Relaxed structures: C2/m MgV2O6(001) on P42/mnm SnO2(110)

4 cells of MgV2O6(001) on 3 of SnO2(110), with [010] along [1-10]; the film is strained by +4.0% and −3.1% in the plane and +0.7% along its normal. The learned potential PET-MAD placed the film on the substrate, for up to three pairs of terminations. DFT then relaxed up to 6 Å on each side of the interface, with the rest of the substrate held and the rest of the film rigid, and the same atoms of each slab alone.

The interface (12 Mg, 144 O, 36 Sn and 24 V atoms), relaxed in r2SCAN+rVV10:
216
Lattice="0 6.7203 0 -9.6145 0 0 0 0 51.84" pbc="T T F"
O -6.411 0 6.567
O -3.206 0 6.567
O -0.001 0 6.567
O -8.012 2.111 7.74
O -4.807 2.111 7.74
O -1.602 2.111 7.74
O -8.013 4.6 7.737
O -4.808 4.6 7.737
O -1.603 4.6 7.737
Sn -8.012 6.716 7.732
Sn -4.808 6.716 7.732
Sn -1.603 6.716 7.732
Sn -6.411 3.356 8.003
Sn -3.206 3.356 8.003
Sn -0.001 3.356 8.003
O -9.613 6.716 9.18
O -6.408 6.716 9.18
O -3.203 6.716 9.18
O -6.41 3.359 9.996
O -3.205 3.359 9.996
O -0.001 3.359 9.996
Sn -6.41 6.718 11.226
Sn -3.205 6.718 11.226
Sn 0 6.718 11.226
O -8.012 1.313 11.273
O -4.807 1.313 11.273
O -1.602 1.313 11.273
Sn -8.012 3.358 11.316
Sn -4.808 3.358 11.316
Sn -1.603 3.358 11.316
O -8.012 5.403 11.274
O -4.807 5.403 11.274
O -1.603 5.403 11.274
O -6.41 3.36 12.572
O -3.205 3.36 12.572
O 0 3.36 12.572
O -6.41 0 13.32
O -3.205 0 13.32
O 0 0 13.32
Sn -8.012 0 14.626
Sn -4.807 0 14.626
Sn -1.602 0 14.626
O -8.012 2.054 14.626
O -4.807 2.054 14.626
O -1.602 2.054 14.626
Sn -6.41 3.36 14.626
Sn -3.205 3.36 14.626
Sn 0 3.36 14.626
O -8.012 4.666 14.626
O -4.807 4.666 14.626
O -1.602 4.666 14.626
O -6.41 0 15.932
O -3.205 0 15.932
O 0 0 15.932
O -6.41 3.36 16.68
O -3.205 3.36 16.68
O 0 3.36 16.68
Sn -6.41 0 17.986
Sn -3.205 0 17.986
Sn 0 0 17.986
O -8.012 1.306 17.986
O -4.807 1.306 17.986
O -1.602 1.306 17.986
Sn -8.012 3.36 17.986
Sn -4.807 3.36 17.986
Sn -1.602 3.36 17.986
O -8.012 5.414 17.986
O -4.807 5.414 17.986
O -1.602 5.414 17.986
O -6.41 3.36 19.292
O -3.205 3.36 19.292
O 0 3.36 19.292
O -6.41 0 20.04
O -3.205 0 20.04
O 0 0 20.04
Sn -1.581 0.013 21.326
O -4.817 2.038 21.346
O -1.593 2.062 21.324
Sn -9.612 3.37 21.344
Sn -3.207 3.362 21.311
O -8.004 4.665 21.345
O -4.823 4.657 21.311
O -1.594 4.679 21.34
Sn -4.834 6.704 21.328
O -8.012 2.05 21.357
Sn -6.409 3.348 21.35
Sn -8.008 6.716 21.391
O -3.214 6.708 22.573
O -9.606 0.028 22.7
O -6.413 6.668 22.724
O -3.222 3.382 23.313
O -6.401 3.329 23.413
O -9.6 3.413 23.391
Sn -3.207 0.023 24.548
O -1.687 1.331 24.485
O -4.7 5.405 24.624
Sn -4.753 3.311 24.713
Sn -8.001 3.365 24.726
Sn -1.654 3.418 24.664
Sn -0.032 0.176 24.801
O -1.602 5.497 24.841
O -4.837 1.228 24.874
O -7.88 1.276 24.894
O -8.165 5.447 24.895
Sn -6.398 6.538 24.854
O -0.045 2.938 25.848
O -3.178 3.279 25.928
O -6.368 3.832 25.907
O -0.594 0.572 26.873
O -6.012 6.188 26.962
O -5.627 2.395 27.595
O -0.898 4.322 27.571
V -0.455 2.48 27.69
V -5.687 4.238 27.745
V -5.451 0.787 28.115
V -0.573 5.904 28.104
O -4.166 4.5 28.271
O -3.857 0.589 28.426
O -8.601 2.424 28.363
O -8.642 5.944 28.593
O -1.582 2.241 28.905
O -6.605 4.295 29.128
O -1.629 6.023 29.423
O -6.372 0.748 29.526
Mg -2.817 4.367 29.929
Mg -2.702 0.909 30.047
Mg -7.517 2.49 30.079
Mg -7.526 5.899 30.201
O -3.811 2.61 30.742
O -8.712 0.9 30.823
O -8.644 4.178 30.816
O -3.935 5.901 30.809
O -1.554 4.215 31.637
O -6.311 2.588 31.705
O -1.602 0.911 31.778
O -6.411 5.886 31.849
V -0.003 0.878 32.223
V -4.724 2.566 32.164
V -9.603 4.225 32.184
V -4.797 5.916 32.232
O -4.55 0.876 32.854
O -9.357 2.556 32.854
O -4.55 4.236 32.854
O -9.357 5.916 32.854
O -7.776 0.89 33.481
O -2.969 2.57 33.481
O -7.776 4.25 33.481
O -2.969 5.93 33.481
V -2.727 0.89 34.114
V -7.535 2.57 34.114
V -2.727 4.25 34.114
V -7.535 5.93 34.114
O -1.13 0.815 34.553
O -5.938 2.495 34.553
O -1.13 4.175 34.553
O -5.938 5.855 34.553
O -3.606 0.925 35.546
O -8.414 2.605 35.546
O -3.606 4.285 35.546
O -8.414 5.965 35.546
Mg -9.585 0.883 36.229
Mg -4.778 2.563 36.229
Mg -9.585 4.243 36.229
Mg -4.778 5.923 36.229
O -5.956 0.838 36.907
O -1.149 2.518 36.907
O -5.956 4.198 36.907
O -1.149 5.878 36.907
O -8.431 0.948 37.909
O -3.624 2.628 37.909
O -8.431 4.308 37.909
O -3.624 5.988 37.909
V -6.831 0.874 38.34
V -2.024 2.554 38.34
V -6.831 4.234 38.34
V -2.024 5.914 38.34
O -1.784 0.876 38.973
O -6.591 2.556 38.973
O -1.784 4.236 38.973
O -6.591 5.916 38.973
O -5.01 0.89 39.6
O -0.203 2.57 39.6
O -5.01 4.25 39.6
O -0.203 5.93 39.6
V -9.591 0.889 40.252
V -4.784 2.57 40.252
V -9.591 4.25 40.252
V -4.784 5.93 40.252
O -8.002 0.883 40.721
O -3.195 2.563 40.721
O -8.002 4.243 40.721
O -3.195 5.923 40.721
O -0.886 0.888 41.652
O -5.694 2.568 41.652
O -0.886 4.248 41.652
O -5.694 5.928 41.652
Mg -6.833 0.887 42.398
Mg -2.026 2.567 42.398
Mg -6.833 4.247 42.398
Mg -2.026 5.927 42.398
O -3.074 0.886 43.204
O -7.881 2.566 43.204
O -3.074 4.246 43.204
O -7.881 5.926 43.204
O -5.608 0.885 44.014
O -0.801 2.565 44.014
O -5.608 4.245 44.014
O -0.801 5.925 44.014
V -4.075 0.886 44.55
V -8.882 2.566 44.55
V -4.075 4.246 44.55
V -8.882 5.926 44.55
O -8.65 0.887 45.263
O -3.843 2.567 45.263
O -8.65 4.247 45.263
O -3.843 5.927 45.263

The strained slab of C2/m MgV2O6(001) alone (12 Mg, 72 O and 24 V atoms), relaxed in r2SCAN+rVV10:
108
Lattice="0 6.7203 0 -9.6145 0 0 0 0 32" pbc="T T F"
O -0.921 0.862 6.971
O -5.729 2.542 6.971
O -0.921 4.222 6.971
O -5.729 5.902 6.971
V -5.486 0.862 7.679
V -0.679 2.542 7.679
V -5.486 4.222 7.679
V -0.679 5.902 7.679
O -3.948 0.862 8.204
O -8.755 2.542 8.204
O -3.948 4.222 8.204
O -8.755 5.902 8.204
O -6.468 0.862 9.039
O -1.661 2.542 9.039
O -6.468 4.222 9.04
O -1.661 5.902 9.04
Mg -2.731 0.861 9.832
Mg -7.538 2.541 9.832
Mg -2.731 4.221 9.832
Mg -7.538 5.901 9.832
O -8.678 0.861 10.572
O -3.87 2.541 10.572
O -8.678 4.221 10.572
O -3.87 5.901 10.572
O -1.567 0.866 11.509
O -6.375 2.546 11.509
O -1.567 4.226 11.509
O -6.375 5.906 11.509
V -9.589 0.861 11.973
V -4.782 2.541 11.973
V -9.589 4.221 11.973
V -4.782 5.901 11.973
O -4.551 0.862 12.626
O -9.359 2.542 12.626
O -4.551 4.222 12.626
O -9.359 5.902 12.626
O -7.777 0.875 13.253
O -2.97 2.556 13.253
O -7.777 4.236 13.253
O -2.97 5.916 13.253
V -2.729 0.876 13.886
V -7.536 2.556 13.886
V -2.729 4.236 13.886
V -7.536 5.916 13.886
O -1.132 0.801 14.325
O -5.939 2.481 14.325
O -1.132 4.161 14.325
O -5.939 5.841 14.325
O -3.608 0.91 15.318
O -8.415 2.591 15.318
O -3.608 4.271 15.318
O -8.415 5.951 15.318
Mg -9.587 0.869 16.001
Mg -4.78 2.549 16.001
Mg -9.587 4.229 16.001
Mg -4.78 5.909 16.001
O -5.958 0.824 16.679
O -1.15 2.504 16.679
O -5.958 4.184 16.679
O -1.15 5.864 16.679
O -8.433 0.934 17.681
O -3.626 2.614 17.681
O -8.433 4.294 17.681
O -3.626 5.974 17.681
V -6.833 0.86 18.112
V -2.025 2.54 18.112
V -6.833 4.22 18.112
V -2.025 5.9 18.112
O -1.786 0.862 18.745
O -6.593 2.542 18.745
O -1.786 4.222 18.745
O -6.593 5.902 18.745
O -5.012 0.875 19.372
O -0.205 2.556 19.372
O -5.012 4.236 19.372
O -0.205 5.916 19.372
V -9.593 0.875 20.024
V -4.785 2.555 20.024
V -9.593 4.235 20.024
V -4.785 5.915 20.024
O -8.004 0.869 20.493
O -3.196 2.549 20.493
O -8.004 4.229 20.493
O -3.196 5.909 20.493
O -0.888 0.874 21.424
O -5.695 2.554 21.424
O -0.888 4.234 21.424
O -5.695 5.914 21.424
Mg -6.835 0.873 22.17
Mg -2.027 2.553 22.17
Mg -6.835 4.233 22.17
Mg -2.027 5.913 22.17
O -3.075 0.871 22.976
O -7.883 2.551 22.976
O -3.075 4.232 22.976
O -7.883 5.912 22.976
O -5.61 0.871 23.786
O -0.802 2.551 23.786
O -5.61 4.231 23.786
O -0.802 5.911 23.786
V -4.077 0.872 24.322
V -8.884 2.552 24.322
V -4.077 4.232 24.322
V -8.884 5.912 24.322
O -8.652 0.873 25.035
O -3.845 2.553 25.035
O -8.652 4.233 25.035
O -3.845 5.913 25.035
